Relaxed structures from a DFT study of these cases:
- HfCl4 adsorbed on a full inhibitor layer of benzaldehyde (bound by benzaldehyde → C7H5O* + ½ H2; 2.5 per nm²) on bare Ru(0001)
- the reaction [C7H5O]* + HfCl4 → Cl* + [C7H5O]HfCl3* at a full inhibitor layer of benzaldehyde (bound by benzaldehyde → C7H5O* + ½ H2; 2.5 per nm²) on bare Ru(0001)
- the reaction HfCl4 → HfCl3* + Cl* at a full inhibitor layer of benzaldehyde (bound by benzaldehyde → C7H5O* + ½ H2; 2.5 per nm²) on bare Ru(0001)
- HfCl4 adsorbed on a full inhibitor layer of benzaldehyde (bound by benzaldehyde → C7H5O* + ½ H2; 2.5 per nm²), less one molecule per cell, on bare Ru(0001)
- the reaction HfCl4 → HfCl3* + Cl* at a full inhibitor layer of benzaldehyde (bound by benzaldehyde → C7H5O* + ½ H2; 2.5 per nm²), less one molecule per cell, on bare Ru(0001)

They can include metastable forms and reference structures, such as a clean host or a free molecule. Learned potentials proposed many of the starting structures, and made any amorphous part.

A slab (C28H20O4Ru100), relaxed in r2SCAN+rVV10 with the first 50 atoms held:
152
Lattice="13.485 0 0 -6.7425 11.6784 0 0 0 27.5" pbc="T T F"
Ru 0 1.557 6
Ru 2.697 1.557 6
Ru 5.394 1.557 6
Ru 8.091 1.557 6
Ru 10.788 1.557 6
Ru -1.349 3.893 6
Ru 1.348 3.893 6
Ru 4.045 3.893 6
Ru 6.742 3.893 6
Ru 9.439 3.893 6
Ru -2.697 6.229 6
Ru 0 6.229 6
Ru 2.697 6.229 6
Ru 5.394 6.229 6
Ru 8.091 6.229 6
Ru -4.046 8.564 6
Ru -1.349 8.564 6
Ru 1.348 8.564 6
Ru 4.045 8.564 6
Ru 6.742 8.564 6
Ru -5.394 10.9 6
Ru -2.697 10.9 6
Ru 0 10.9 6
Ru 2.697 10.9 6
Ru 5.394 10.9 6
Ru 1.348 0.779 8.126
Ru 4.045 0.779 8.126
Ru 6.742 0.779 8.126
Ru 9.439 0.779 8.126
Ru 12.136 0.779 8.126
Ru 0 3.114 8.126
Ru 2.697 3.114 8.126
Ru 5.394 3.114 8.126
Ru 8.091 3.114 8.126
Ru 10.788 3.114 8.126
Ru -1.349 5.45 8.126
Ru 1.348 5.45 8.126
Ru 4.045 5.45 8.126
Ru 6.742 5.45 8.126
Ru 9.439 5.45 8.126
Ru -2.697 7.786 8.126
Ru 0 7.786 8.126
Ru 2.697 7.786 8.126
Ru 5.394 7.786 8.126
Ru 8.091 7.786 8.126
Ru -4.046 10.121 8.126
Ru -1.349 10.121 8.126
Ru 1.348 10.121 8.126
Ru 4.045 10.121 8.126
Ru 6.742 10.121 8.126
Ru 8.095 1.545 10.234
Ru 10.786 1.542 10.247
Ru 0.008 1.559 10.246
Ru 2.698 1.56 10.242
Ru 5.391 1.555 10.245
Ru -1.345 3.898 10.228
Ru 4.05 3.895 10.246
Ru 6.751 3.896 10.233
Ru 9.448 3.895 10.23
Ru -2.694 6.237 10.229
Ru 0.007 6.214 10.247
Ru 2.718 6.224 10.233
Ru -4.049 8.571 10.243
Ru -1.334 8.555 10.237
Ru 1.347 8.567 10.249
Ru 6.74 8.56 10.248
Ru -2.69 10.886 10.249
Ru -0.007 10.877 10.24
Ru 2.677 10.897 10.23
Ru 5.391 10.901 10.245
Ru 1.352 3.891 10.255
Ru 5.405 6.226 10.261
Ru 8.083 6.232 10.256
Ru 4.047 8.588 10.251
Ru -5.394 10.893 10.259
Ru 2.662 7.782 12.248
Ru 4.074 0.746 12.294
Ru 1.329 0.752 12.274
Ru 6.762 0.754 12.273
Ru 12.178 0.761 12.283
Ru 5.416 3.098 12.303
Ru 8.097 3.098 12.293
Ru 10.797 3.102 12.301
Ru 4.029 5.447 12.271
Ru -1.361 5.476 12.333
Ru 9.458 5.477 12.343
Ru -2.675 7.763 12.274
Ru -0.04 7.783 12.288
Ru 5.357 7.77 12.29
Ru -4.068 10.12 12.287
Ru 6.789 10.154 12.289
Ru 9.425 0.835 12.365
Ru 0.047 3.11 12.385
Ru 2.725 3.087 12.379
Ru 1.389 5.479 12.363
Ru 6.752 5.482 12.39
Ru 8.079 7.821 12.427
Ru -1.401 10.095 12.394
Ru 4.09 10.118 12.437
Ru 1.326 10.055 12.476
C 7.064 3.719 13.944
C -1.263 4.181 13.945
C 4.379 9.247 14.138
C -2.146 10.633 14.191
O 4.168 0.166 14.296
O 11.303 3.347 14.337
C 8.058 0.499 14.435
O 5.957 3.198 14.361
C 0.116 4.037 14.402
C 7.59 5.01 14.406
C 9.418 0.937 14.534
C 2.11 2.581 14.531
C 0.667 2.721 14.514
C 2.947 3.729 14.515
C 2.37 5.057 14.501
C 9.032 5.14 14.463
C 0.961 5.221 14.473
C 6.754 6.156 14.532
C 9.627 6.417 14.504
C 8.798 7.6 14.542
O 4.667 8.108 14.531
C 3.41 10.242 14.532
C 3.718 11.642 14.486
C 7.39 7.465 14.571
C 2.019 9.81 14.603
C 0.996 10.782 14.579
H 11.478 0.278 14.711
H 7.276 1.221 14.674
H 3.976 3.625 14.836
H 9.608 4.283 14.779
H 2.988 5.884 14.843
H -2.827 6.499 14.822
H -0.868 8.319 14.81
H 2.543 1.641 14.854
H 0.048 1.908 14.874
H 9.646 1.938 14.87
H 0.51 6.132 14.851
H 5.737 6.058 14.887
H 6.81 8.299 14.935
H -4.247 8.519 14.905
H 1.818 8.822 15.003
H 0.019 10.531 14.952
C -2.231 9.845 15.448
C -1.504 8.663 15.626
H -3.61 11.212 16.361
C -3.053 10.292 16.493
C -1.602 7.938 16.803
H -1.031 7.025 16.926
C -3.165 9.556 17.662
C -2.442 8.377 17.822
H -3.82 9.9 18.454
H -2.533 7.804 18.737

A slab (C28Cl4H20HfO4Ru100), relaxed in r2SCAN+rVV10 with the first 50 atoms held:
157
Lattice="13.485 0 0 -6.7425 11.6784 0 0 0 27.5" pbc="T T F"
Ru 0 1.557 6
Ru 2.697 1.557 6
Ru 5.394 1.557 6
Ru 8.091 1.557 6
Ru 10.788 1.557 6
Ru -1.349 3.893 6
Ru 1.348 3.893 6
Ru 4.045 3.893 6
Ru 6.742 3.893 6
Ru 9.439 3.893 6
Ru -2.697 6.229 6
Ru 0 6.229 6
Ru 2.697 6.229 6
Ru 5.394 6.229 6
Ru 8.091 6.229 6
Ru -4.046 8.564 6
Ru -1.349 8.564 6
Ru 1.348 8.564 6
Ru 4.045 8.564 6
Ru 6.742 8.564 6
Ru -5.394 10.9 6
Ru -2.697 10.9 6
Ru 0 10.9 6
Ru 2.697 10.9 6
Ru 5.394 10.9 6
Ru 1.348 0.779 8.126
Ru 4.045 0.779 8.126
Ru 6.742 0.779 8.126
Ru 9.439 0.779 8.126
Ru 12.136 0.779 8.126
Ru 0 3.114 8.126
Ru 2.697 3.114 8.126
Ru 5.394 3.114 8.126
Ru 8.091 3.114 8.126
Ru 10.788 3.114 8.126
Ru -1.349 5.45 8.126
Ru 1.348 5.45 8.126
Ru 4.045 5.45 8.126
Ru 6.742 5.45 8.126
Ru 9.439 5.45 8.126
Ru -2.697 7.786 8.126
Ru 0 7.786 8.126
Ru 2.697 7.786 8.126
Ru 5.394 7.786 8.126
Ru 8.091 7.786 8.126
Ru -4.046 10.121 8.126
Ru -1.349 10.121 8.126
Ru 1.348 10.121 8.126
Ru 4.045 10.121 8.126
Ru 6.742 10.121 8.126
Ru 8.087 1.543 10.241
Ru -0.004 1.581 10.245
Ru 2.71 1.578 10.24
Ru 10.784 1.558 10.24
Ru -1.348 3.899 10.232
Ru 4.063 3.895 10.248
Ru 6.755 3.884 10.244
Ru 9.446 3.893 10.242
Ru -2.697 6.24 10.231
Ru -0.005 6.223 10.237
Ru 2.716 6.23 10.241
Ru 5.395 6.223 10.246
Ru 8.079 6.223 10.242
Ru -1.344 8.573 10.242
Ru 1.343 8.558 10.228
Ru 4.053 8.57 10.24
Ru 6.74 8.557 10.235
Ru -5.392 10.89 10.228
Ru -2.686 10.884 10.239
Ru 5.387 10.918 10.238
Ru 5.387 1.541 10.268
Ru 1.352 3.899 10.257
Ru -4.038 8.552 10.251
Ru -0.002 10.867 10.263
Ru 2.686 10.897 10.266
Ru 1.37 0.769 12.237
Ru 4.026 0.776 12.278
Ru 6.743 0.763 12.271
Ru 12.198 0.796 12.326
Ru 5.403 3.069 12.323
Ru 8.126 3.077 12.315
Ru 10.792 3.1 12.324
Ru -1.382 5.478 12.328
Ru 1.367 5.516 12.349
Ru 4.027 5.475 12.275
Ru 9.434 5.475 12.322
Ru -2.662 7.787 12.291
Ru -0.058 7.795 12.278
Ru 2.725 7.801 12.256
Ru 5.388 7.753 12.272
Ru -4.045 10.128 12.272
Ru 6.765 10.122 12.276
Ru 9.414 0.778 12.381
Ru 0.056 3.126 12.392
Ru 2.73 3.142 12.391
Ru 6.725 5.439 12.408
Ru 8.065 7.808 12.357
Ru 1.363 10.061 12.44
Ru 4.051 10.113 12.359
Ru -1.347 10.138 12.486
C 7.119 3.698 13.937
C -1.31 4.214 13.954
C 5.6 11.233 13.957
Cl -4.287 11.557 14.223
O 11.268 3.401 14.377
C 0.087 4.17 14.405
C 7.519 5.028 14.392
C 8.944 5.338 14.449
C 0.811 5.43 14.444
O 6.534 10.447 14.351
C -1.42 10.691 14.358
C 4.217 11.013 14.379
C 8.699 0.238 14.52
C 10.082 0.485 14.473
C 0.782 2.934 14.537
C 2.234 2.964 14.545
O 6.062 3.05 14.502
C 2.948 4.188 14.467
C 2.227 5.442 14.468
C 6.538 6.067 14.523
C 9.341 6.696 14.487
C 6.987 7.439 14.506
C 8.373 7.76 14.521
C 2.32 9.454 14.542
C 3.744 9.667 14.493
C 1.442 10.565 14.573
O 5.525 0.272 14.745
H -0.483 8.212 14.728
H 10.492 1.421 14.831
H 3.979 4.186 14.801
H 9.611 4.571 14.823
H 0.259 6.301 14.771
H 2.747 6.329 14.813
H -3.126 6.931 14.781
H 6.309 8.232 14.801
H 4.41 8.886 14.835
H 8.084 1.063 14.867
H 0.266 2.052 14.897
H 5.544 5.844 14.895
H 1.944 8.51 14.924
H -4.804 8.739 14.869
H 2.751 2.116 14.961
H 0.512 10.408 15.083
C -1.174 8.489 15.523
C -1.75 9.764 15.468
Hf 6.06 1.695 16.136
C -2.6 10.149 16.514
H -3.026 11.143 16.524
H -0.974 6.644 16.605
C -1.447 7.62 16.568
Cl 7.836 3.079 16.906
Cl 4.143 2.359 17.269
C -2.914 9.262 17.532
Cl 0.123 11.649 17.546
C -2.339 7.996 17.566
H -3.596 9.57 18.315
H -2.572 7.312 18.373

A slab (C21Cl4H15HfO3Ru100), relaxed in r2SCAN+rVV10 with the first 50 atoms held:
144
Lattice="13.485 0 0 -6.7425 11.6784 0 0 0 25" pbc="T T F"
Ru 0 1.557 6
Ru 2.697 1.557 6
Ru 5.394 1.557 6
Ru 8.091 1.557 6
Ru 10.788 1.557 6
Ru -1.349 3.893 6
Ru 1.348 3.893 6
Ru 4.045 3.893 6
Ru 6.742 3.893 6
Ru 9.439 3.893 6
Ru -2.697 6.229 6
Ru 0 6.229 6
Ru 2.697 6.229 6
Ru 5.394 6.229 6
Ru 8.091 6.229 6
Ru -4.046 8.564 6
Ru -1.349 8.564 6
Ru 1.348 8.564 6
Ru 4.045 8.564 6
Ru 6.742 8.564 6
Ru -5.394 10.9 6
Ru -2.697 10.9 6
Ru 0 10.9 6
Ru 2.697 10.9 6
Ru 5.394 10.9 6
Ru 1.348 0.779 8.126
Ru 4.045 0.779 8.126
Ru 6.742 0.779 8.126
Ru 9.439 0.779 8.126
Ru 12.136 0.779 8.126
Ru 0 3.114 8.126
Ru 2.697 3.114 8.126
Ru 5.394 3.114 8.126
Ru 8.091 3.114 8.126
Ru 10.788 3.114 8.126
Ru -1.349 5.45 8.126
Ru 1.348 5.45 8.126
Ru 4.045 5.45 8.126
Ru 6.742 5.45 8.126
Ru 9.439 5.45 8.126
Ru -2.697 7.786 8.126
Ru 0 7.786 8.126
Ru 2.697 7.786 8.126
Ru 5.394 7.786 8.126
Ru 8.091 7.786 8.126
Ru -4.046 10.121 8.126
Ru -1.349 10.121 8.126
Ru 1.348 10.121 8.126
Ru 4.045 10.121 8.126
Ru 6.742 10.121 8.126
Ru 8.083 1.544 10.22
Ru 0.012 1.562 10.223
Ru 10.782 1.558 10.241
Ru -1.348 3.896 10.234
Ru 6.749 3.887 10.243
Ru 9.441 3.895 10.242
Ru -2.698 6.239 10.227
Ru 0.002 6.22 10.245
Ru 2.71 6.225 10.247
Ru 5.394 6.225 10.248
Ru 8.077 6.232 10.236
Ru 1.35 8.553 10.228
Ru 6.735 8.568 10.249
Ru -5.386 10.897 10.25
Ru -0.005 10.884 10.237
Ru 5.391 10.913 10.241
Ru 2.707 1.55 10.254
Ru 5.388 1.556 10.26
Ru 1.354 3.893 10.257
Ru 4.055 3.887 10.256
Ru -4.05 8.56 10.251
Ru -1.342 8.565 10.262
Ru 4.047 8.57 10.251
Ru -2.699 10.893 10.266
Ru 2.694 10.897 10.254
Ru 1.378 0.765 12.274
Ru 4.083 0.752 12.329
Ru 6.751 0.761 12.254
Ru 12.169 0.789 12.312
Ru 5.402 3.092 12.315
Ru 8.111 3.096 12.308
Ru 10.777 3.108 12.322
Ru -1.391 5.481 12.335
Ru 4.027 5.478 12.276
Ru 9.427 5.474 12.304
Ru -2.652 7.79 12.302
Ru -0.051 7.769 12.285
Ru 2.71 7.787 12.269
Ru 5.384 7.754 12.287
Ru -4.025 10.125 12.284
Ru -1.371 10.079 12.282
Ru 6.77 10.154 12.313
Ru 9.407 0.785 12.355
Ru 0.027 3.107 12.375
Ru 2.71 3.092 12.379
Ru 6.723 5.443 12.422
Ru 1.38 5.47 12.371
Ru 8.065 7.837 12.361
Ru 1.326 10.058 12.407
Ru 4.021 10.113 12.385
C 7.183 3.795 13.947
C -1.377 4.221 13.961
C 5.404 11.266 13.962
O 11.18 3.428 14.377
C 0.014 4.065 14.394
C 7.569 5.126 14.397
C 8.984 5.483 14.429
O 6.402 10.556 14.372
C 4.019 11.041 14.402
C 8.468 0.266 14.476
C 9.863 0.51 14.466
C 1.989 2.597 14.529
C 0.55 2.75 14.523
O 6.116 3.164 14.535
C 2.835 3.738 14.492
C 2.265 5.072 14.502
C 0.86 5.245 14.476
C 6.544 6.125 14.527
C 9.321 6.866 14.461
C 6.936 7.514 14.499
C 8.313 7.886 14.522
C 2.078 9.496 14.53
C 3.518 9.703 14.512
C 1.185 10.604 14.528
H -3.145 7.146 14.728
Cl 4.665 0.53 14.782
H 7.832 1.096 14.774
H 10.253 1.449 14.841
H 3.855 3.643 14.831
H 9.675 4.752 14.832
H 6.226 8.281 14.792
H 2.4 1.66 14.883
H -0.079 1.942 14.874
H 2.888 5.884 14.867
H 5.565 5.86 14.912
H 0.407 6.155 14.855
H 1.703 8.544 14.893
H -4.903 8.88 14.861
H 4.159 8.915 14.888
H 0.183 10.475 14.916
Hf 5.957 2.117 16.312
Cl 7.959 3.154 16.959
Cl 6.441 0.144 17.505
Cl 4.322 3.198 17.539

A slab (C21H15O3Ru100), relaxed in r2SCAN+rVV10 with the first 50 atoms held:
139
Lattice="13.485 0 0 -6.7425 11.6784 0 0 0 22.5" pbc="T T F"
Ru 0 1.557 6
Ru 2.697 1.557 6
Ru 5.394 1.557 6
Ru 8.091 1.557 6
Ru 10.788 1.557 6
Ru -1.349 3.893 6
Ru 1.348 3.893 6
Ru 4.045 3.893 6
Ru 6.742 3.893 6
Ru 9.439 3.893 6
Ru -2.697 6.229 6
Ru 0 6.229 6
Ru 2.697 6.229 6
Ru 5.394 6.229 6
Ru 8.091 6.229 6
Ru -4.046 8.564 6
Ru -1.349 8.564 6
Ru 1.348 8.564 6
Ru 4.045 8.564 6
Ru 6.742 8.564 6
Ru -5.394 10.9 6
Ru -2.697 10.9 6
Ru 0 10.9 6
Ru 2.697 10.9 6
Ru 5.394 10.9 6
Ru 1.348 0.779 8.126
Ru 4.045 0.779 8.126
Ru 6.742 0.779 8.126
Ru 9.439 0.779 8.126
Ru 12.136 0.779 8.126
Ru 0 3.114 8.126
Ru 2.697 3.114 8.126
Ru 5.394 3.114 8.126
Ru 8.091 3.114 8.126
Ru 10.788 3.114 8.126
Ru -1.349 5.45 8.126
Ru 1.348 5.45 8.126
Ru 4.045 5.45 8.126
Ru 6.742 5.45 8.126
Ru 9.439 5.45 8.126
Ru -2.697 7.786 8.126
Ru 0 7.786 8.126
Ru 2.697 7.786 8.126
Ru 5.394 7.786 8.126
Ru 8.091 7.786 8.126
Ru -4.046 10.121 8.126
Ru -1.349 10.121 8.126
Ru 1.348 10.121 8.126
Ru 4.045 10.121 8.126
Ru 6.742 10.121 8.126
Ru 8.079 1.55 10.213
Ru 0.01 1.564 10.219
Ru 2.703 1.555 10.241
Ru 10.781 1.56 10.243
Ru -1.346 3.896 10.236
Ru 6.751 3.887 10.242
Ru 9.443 3.897 10.242
Ru -2.694 6.24 10.23
Ru 0.004 6.218 10.25
Ru 2.711 6.226 10.248
Ru 5.39 6.229 10.245
Ru 8.085 6.235 10.238
Ru -4.046 8.561 10.247
Ru 1.349 8.557 10.23
Ru 4.047 8.573 10.248
Ru 6.737 8.572 10.248
Ru 5.392 10.912 10.242
Ru 5.387 1.555 10.252
Ru 1.356 3.892 10.259
Ru 4.055 3.887 10.251
Ru -1.344 8.56 10.252
Ru -5.389 10.896 10.253
Ru -2.695 10.893 10.264
Ru -0.001 10.887 10.251
Ru 2.69 10.898 10.254
Ru 4.07 0.732 12.286
Ru 1.389 0.764 12.271
Ru 6.717 0.753 12.275
Ru 9.405 0.792 12.348
Ru 12.163 0.788 12.31
Ru 5.416 3.075 12.323
Ru 8.111 3.086 12.312
Ru 10.779 3.106 12.328
Ru -1.377 5.476 12.344
Ru 4.028 5.481 12.276
Ru 9.43 5.475 12.316
Ru -2.646 7.791 12.301
Ru -0.051 7.774 12.285
Ru 2.714 7.787 12.268
Ru 5.379 7.759 12.283
Ru -4.01 10.143 12.29
Ru -1.379 10.107 12.293
Ru 6.768 10.155 12.319
Ru 0.041 3.101 12.383
Ru 2.731 3.076 12.399
Ru 1.381 5.468 12.367
Ru 6.737 5.462 12.368
Ru 8.07 7.835 12.359
Ru 1.319 10.062 12.413
Ru 4.015 10.118 12.387
C 7.112 3.725 13.963
C -1.324 4.198 13.964
C 5.367 11.265 13.958
O 6.009 3.184 14.372
O 11.223 3.413 14.38
C 0.067 4.031 14.4
C 7.527 5.07 14.386
C 8.948 5.404 14.44
O 6.364 10.552 14.374
C 3.98 11.049 14.401
C 8.421 0.285 14.501
C 9.821 0.516 14.467
C 2.057 2.567 14.543
C 0.612 2.714 14.519
C 2.904 3.71 14.527
C 2.322 5.038 14.51
C 0.916 5.211 14.478
C 6.526 6.091 14.494
C 9.313 6.777 14.485
C 6.94 7.475 14.478
C 8.325 7.82 14.52
C 2.04 9.506 14.536
C 3.48 9.71 14.515
C 1.149 10.617 14.538
H 7.766 1.094 14.812
H 10.224 1.457 14.824
H 9.635 4.656 14.817
H 5.531 5.837 14.84
H -3.152 7.034 14.768
H 6.24 8.251 14.774
H 2.469 1.626 14.893
H -0.015 1.901 14.865
H 3.928 3.606 14.862
H 2.94 5.862 14.857
H 0.466 6.123 14.856
H 1.664 8.551 14.892
H -4.876 8.805 14.873
H 4.124 8.922 14.886
H 0.136 10.482 14.898

A slab (C21Cl4H15HfO3Ru100), relaxed in r2SCAN+rVV10 with the first 50 atoms held:
144
Lattice="13.485 0 0 -6.7425 11.6784 0 0 0 25" pbc="T T F"
Ru 0 1.557 6
Ru 2.697 1.557 6
Ru 5.394 1.557 6
Ru 8.091 1.557 6
Ru 10.788 1.557 6
Ru -1.349 3.893 6
Ru 1.348 3.893 6
Ru 4.045 3.893 6
Ru 6.742 3.893 6
Ru 9.439 3.893 6
Ru -2.697 6.229 6
Ru 0 6.229 6
Ru 2.697 6.229 6
Ru 5.394 6.229 6
Ru 8.091 6.229 6
Ru -4.046 8.564 6
Ru -1.349 8.564 6
Ru 1.348 8.564 6
Ru 4.045 8.564 6
Ru 6.742 8.564 6
Ru -5.394 10.9 6
Ru -2.697 10.9 6
Ru 0 10.9 6
Ru 2.697 10.9 6
Ru 5.394 10.9 6
Ru 1.348 0.779 8.126
Ru 4.045 0.779 8.126
Ru 6.742 0.779 8.126
Ru 9.439 0.779 8.126
Ru 12.136 0.779 8.126
Ru 0 3.114 8.126
Ru 2.697 3.114 8.126
Ru 5.394 3.114 8.126
Ru 8.091 3.114 8.126
Ru 10.788 3.114 8.126
Ru -1.349 5.45 8.126
Ru 1.348 5.45 8.126
Ru 4.045 5.45 8.126
Ru 6.742 5.45 8.126
Ru 9.439 5.45 8.126
Ru -2.697 7.786 8.126
Ru 0 7.786 8.126
Ru 2.697 7.786 8.126
Ru 5.394 7.786 8.126
Ru 8.091 7.786 8.126
Ru -4.046 10.121 8.126
Ru -1.349 10.121 8.126
Ru 1.348 10.121 8.126
Ru 4.045 10.121 8.126
Ru 6.742 10.121 8.126
Ru 0.003 1.567 10.243
Ru 8.074 1.568 10.245
Ru 10.783 1.552 10.247
Ru -1.342 3.895 10.248
Ru 4.041 3.887 10.247
Ru 6.763 3.883 10.217
Ru 9.439 3.89 10.233
Ru -2.693 6.224 10.241
Ru 0.01 6.227 10.247
Ru 5.378 6.231 10.218
Ru 8.107 6.238 10.244
Ru -1.345 8.557 10.23
Ru 1.36 8.56 10.246
Ru 4.042 8.569 10.244
Ru 6.747 8.569 10.235
Ru -5.39 10.896 10.236
Ru -2.683 10.894 10.233
Ru 5.395 10.914 10.239
Ru 5.394 1.545 10.277
Ru 2.71 1.579 10.253
Ru 1.347 3.89 10.276
Ru 2.699 6.229 10.262
Ru -4.049 8.547 10.258
Ru -0.003 10.901 10.262
Ru 2.695 10.903 10.253
Ru 4.049 0.746 12.346
Ru 1.374 0.789 12.276
Ru 6.746 0.76 12.32
Ru 12.191 0.787 12.328
Ru 0.013 3.112 12.313
Ru 8.062 3.086 12.349
Ru 10.799 3.11 12.301
Ru 1.379 5.464 12.297
Ru 4.032 5.479 12.276
Ru 6.724 5.479 12.265
Ru -2.665 7.777 12.283
Ru -0.025 7.773 12.295
Ru 2.72 7.753 12.286
Ru 5.386 7.764 12.257
Ru -4.047 10.129 12.259
Ru -1.343 10.093 12.302
Ru 6.765 10.122 12.302
Ru 9.405 0.789 12.368
Ru 2.732 3.15 12.388
Ru 5.447 3.154 12.359
Ru -1.315 5.39 12.354
Ru 9.442 5.469 12.372
Ru 8.084 7.78 12.378
Ru 1.357 10.097 12.38
Ru 4.027 10.117 12.371
C 6.67 3.423 14.044
C 5.49 11.208 13.96
C -1.211 4.392 14.14
O 11.426 3.421 14.264
C 7.247 4.78 14.281
Cl -1.412 8.569 14.273
Cl -4.139 11.654 14.263
C 6.436 5.957 14.386
O 6.442 10.441 14.363
C 4.098 11.009 14.386
C 8.572 0.288 14.543
C 9.968 0.493 14.475
C 8.691 4.9 14.465
C 9.297 6.173 14.549
C 7.067 7.264 14.468
C 8.483 7.383 14.526
C 2.14 9.503 14.532
C 3.578 9.679 14.501
C 1.278 10.628 14.545
H 0.49 6.457 14.602
Hf 4.787 1.856 14.684
H 5.397 5.857 14.688
H 10.402 1.42 14.83
H 9.23 4.032 14.826
H 6.479 8.115 14.802
H 4.218 8.874 14.846
H 7.942 1.089 14.912
H -4.576 8.289 14.942
H 1.741 8.546 14.852
H 0.268 10.512 14.913
Cl 2.877 3.312 15
H -3.187 6.246 14.956
O 6.575 2.627 15.144
C -0.381 4.64 15.338
C 0.459 5.754 15.433
H -1.067 2.868 16.341
Cl 5.151 0.198 16.368
C -0.432 3.741 16.415
C 1.226 5.971 16.565
H 1.873 6.839 16.624
C 0.339 3.959 17.545
C 1.167 5.075 17.627
H 0.302 3.253 18.365
H 1.769 5.24 18.512
